Relaxed surfaces of NNd5Se4 (R-3m)

Miller indices refer to the conventional cell with roughly a = 4.1 Å, c = 51.3 Å. A slab's termination, or an adsorbate's site, needn't be the most stable one. Unless it was free, the lattice is the bulk crystal's, which may come from another functional.

A (1 0 -1 10) slab (4 N, 20 Nd and 16 Se atoms), relaxed in r2SCAN with the first 20 atoms held:
40
Lattice="4.0093 0 0 0 21.0351 0 0 0 24.7109" pbc="T T F"
Nd 2.005 15.485 10.659
Nd 2.005 11.034 10.82
Se 0 13.223 10.764
Nd 2.005 6.697 10.906
Se 0 8.874 10.857
N 0 17.214 10.906
Se 0 0.171 11.048
Nd 2.005 2.359 10.992
Se 0 4.519 10.955
Nd 2.005 18.944 11.152
Nd 0 17.395 13.559
Nd 0 12.945 13.719
Se 2.005 15.133 13.663
Nd 0 8.607 13.805
Se 2.005 10.785 13.756
N 2.005 19.125 13.805
Se 2.005 2.081 13.947
Nd 0 4.269 13.891
Se 2.005 6.429 13.854
Nd 0 20.854 14.052
Se 2.005 6.879 7.746
Se 2.005 11.304 7.693
Se 2.005 2.525 7.818
Se 2.005 19.288 7.931
Nd 0 9.067 8.038
Nd 0 13.737 7.995
Nd 0 4.692 8.143
Nd 0 0.398 8.234
N 2.005 15.239 8.267
Nd 0 17.177 8.496
Nd 2.005 19.162 16.215
N 0 0.064 16.444
Nd 2.005 14.906 16.477
Nd 2.005 10.612 16.568
Nd 2.005 1.567 16.716
Nd 2.005 6.237 16.673
Se 0 17.05 16.779
Se 0 12.779 16.893
Se 0 4 17.018
Se 0 8.425 16.965

A (10-17) slab (8 N, 40 Nd and 32 Se atoms), relaxed in r2SCAN:
80
Lattice="8.0187 0 0 -2.0047 19.3431 0 0 0 28.1318" pbc="T T F"
Se 4.01 3.949 8.246
Se -0.001 3.987 8.363
Se 4.008 8.241 8.5
Se 0 8.201 8.556
N 0 0.575 8.703
Nd 1.889 1.753 8.723
Nd 6.129 1.752 8.721
Nd 2.046 6.067 8.752
Nd 5.973 6.066 8.751
Se -0.009 12.464 9.171
Se 4.017 12.473 9.177
Nd 2.007 10.25 9.313
Nd 6.01 10.245 9.307
Nd 2.001 14.46 10.072
Nd 6.015 14.499 10.064
Se 0.029 16.711 10.128
Se 3.979 16.709 10.129
Nd 6.013 18.943 10.698
Nd 2.006 18.98 10.83
N 2.023 1.403 11.125
N 5.994 1.4 11.124
Nd 4.01 3.113 11.506
Se 2.01 5.394 11.529
Se 6.009 5.398 11.528
Nd 0 3.151 11.592
Nd 0.004 7.623 11.592
Nd 4.005 7.629 11.553
Se 6.014 9.711 12.145
Se 2.003 9.712 12.151
Nd 0.002 11.911 12.183
Nd 4.005 11.898 12.19
Se 2.005 13.925 12.941
Se 6.011 13.921 12.929
Nd -0.001 16.067 13.062
Nd 4.009 16.065 13.063
Se 2.004 18.222 13.604
Se 6.014 18.21 13.633
Nd 2.016 1.204 13.686
Nd 6.004 1.204 13.687
N 0.001 2.918 14.06
N 4.009 2.899 14.072
Nd 1.994 4.613 14.446
Nd 6.024 4.613 14.445
Se 0.001 6.939 14.528
Se 4.009 6.95 14.499
Nd 2.006 9.094 15.07
Nd 6.014 9.095 15.069
Se -0.001 11.235 15.191
Se 4.013 11.24 15.203
Nd 2.003 13.249 15.949
Nd 6.018 13.263 15.942
Se 0.002 15.449 15.981
Se 4.009 15.449 15.987
Nd 4.009 2.666 16.54
Nd 2 17.537 16.54
Se 2 0.424 16.603
Se 6.019 0.42 16.604
Nd 0 2.704 16.626
Nd 6.018 17.532 16.579
N 1.986 4.414 17.006
N 6.034 4.417 17.008
Nd -0.002 6.18 17.302
Nd 4.011 6.218 17.434
Se 1.976 8.449 18.004
Se 6.044 8.451 18.003
Nd 0.003 10.701 18.06
Nd 4.008 10.661 18.068
Nd -0.002 14.911 18.819
Nd 4.013 14.916 18.825
Se 2.013 12.696 18.961
Se 6.006 12.687 18.955
Nd 2.12 4.064 19.409
Nd 5.899 4.065 19.411
N 4.009 5.243 19.429
Nd -0.041 19.093 19.38
Nd 4.051 19.095 19.381
Se 6.015 16.919 19.632
Se 2.004 16.96 19.576
Se 4.01 1.83 19.769
Se 0 1.868 19.885

A (1 0 -1 10) slab (3 N, 15 Nd and 12 Se atoms), relaxed in RPBE with the first 10 atoms held:
30
Lattice="4.0404 0 0 0 21.3213 0 0 0 21.8782" pbc="T T F"
Nd 2.02 15.744 10.689
Se 0 13.446 10.797
Nd 2.02 6.832 10.939
Se 0 9.039 10.89
Nd 2.02 11.228 10.854
N 0 17.493 10.939
Nd 2.02 2.437 11.025
Se 0 4.626 10.988
Se 0 0.218 11.081
Nd 2.02 19.243 11.189
Se 2.02 7.054 7.732
Se 2.02 11.53 7.673
Se 2.02 2.635 7.796
Se 2.02 19.626 7.889
Nd 0 14.011 8.016
Nd 0 9.306 8.086
Nd 0 0.467 8.247
Nd 0 4.835 8.177
N 2.02 15.541 8.239
Nd 0 17.461 8.473
Nd 0 17.525 13.405
Nd 0 13.198 13.631
N 2.02 19.445 13.639
Nd 0 8.83 13.701
Nd 0 4.359 13.793
Nd 0 20.975 13.862
Se 2.02 15.36 13.989
Se 2.02 6.611 14.146
Se 2.02 11.03 14.083
Se 2.02 2.135 14.205

A (1 0 -1 10) slab (3 N, 15 Nd and 12 Se atoms), relaxed in RPBE with the first 19 atoms held:
30
Lattice="4.0404 0 0 0 21.3213 0 0 0 21.8782" pbc="T T F"
Se 2.02 11.53 6.423
Se 2.02 2.635 6.546
Se 2.02 7.054 6.482
Se 2.02 19.626 6.639
Nd 0 9.306 6.836
Nd 0 14.011 6.766
Nd 0 4.835 6.927
Nd 0 0.467 6.997
N 2.02 15.541 6.989
Nd 0 17.461 7.223
Nd 2.02 15.744 9.439
Se 0 13.446 9.547
Se 0 9.039 9.64
Nd 2.02 11.228 9.604
Se 0 4.626 9.738
Nd 2.02 6.832 9.689
N 0 17.493 9.689
Se 0 0.218 9.831
Nd 2.02 2.437 9.775
Nd 2.02 19.27 9.761
Nd 0 17.571 12.102
N 2.02 19.436 12.298
Nd 0 13.21 12.38
Nd 0 4.353 12.544
Nd 0 8.831 12.453
Nd 0 20.973 12.572
Se 2.02 15.385 12.72
Se 2.02 11.036 12.835
Se 2.02 6.607 12.897
Se 2.02 2.122 12.957

A (1 0 -1 10) slab with N added as an adsorbate (7 N, 30 Nd and 24 Se atoms), relaxed in RPBE with the first 38 atoms held:
61
Lattice="8.0807 0 0 0 21.3213 0 0 0 21.8782" pbc="T T F"
Se 2.02 11.53 6.423
Se 6.061 11.53 6.423
Se 2.02 2.635 6.546
Se 6.061 2.635 6.546
Se 2.02 7.054 6.482
Se 6.061 7.054 6.482
Se 2.02 19.626 6.639
Se 6.061 19.626 6.639
Nd 0 9.306 6.836
Nd 4.04 9.306 6.836
Nd 0 14.011 6.766
Nd 4.04 14.011 6.766
Nd 0 4.835 6.927
Nd 4.04 4.835 6.927
Nd 0 0.467 6.997
Nd 4.04 0.467 6.997
N 2.02 15.541 6.989
N 6.061 15.541 6.989
Nd 0 17.461 7.223
Nd 4.04 17.461 7.223
Nd 2.02 15.744 9.439
Nd 6.061 15.744 9.439
Se 0 13.446 9.547
Se 4.04 13.446 9.547
Se 0 9.039 9.64
Se 4.04 9.039 9.64
Nd 2.02 11.228 9.604
Nd 6.061 11.228 9.604
Se 0 4.626 9.738
Se 4.04 4.626 9.738
Nd 2.02 6.832 9.689
Nd 6.061 6.832 9.689
N 0 17.493 9.689
N 4.04 17.493 9.689
Se 0 0.218 9.831
Se 4.04 0.218 9.831
Nd 2.02 2.437 9.775
Nd 6.061 2.437 9.775
Nd 2.03 19.229 9.73
Nd 6.05 19.229 9.729
N 1.892 18.925 12.015
N 6.187 18.924 12.014
Nd 8.079 17.529 12.127
Nd 0 13.228 12.386
Nd 4.039 13.2 12.386
Nd 4.041 4.59 12.55
Nd 8.08 4.587 12.548
Nd 4.04 8.938 12.457
Nd 8.08 8.934 12.454
Nd 4.039 17.883 12.507
Se 2.013 11.086 12.835
Se 6.067 11.086 12.835
Se 2.056 15.327 12.782
Se 6.023 15.327 12.777
Se 2.024 2.494 12.864
Se 6.056 2.492 12.865
Se 2.02 6.777 12.948
Se 6.06 6.777 12.952
Nd 2.125 20.746 13.31
Nd 5.951 20.747 13.303
N 4.039 19.862 13.878
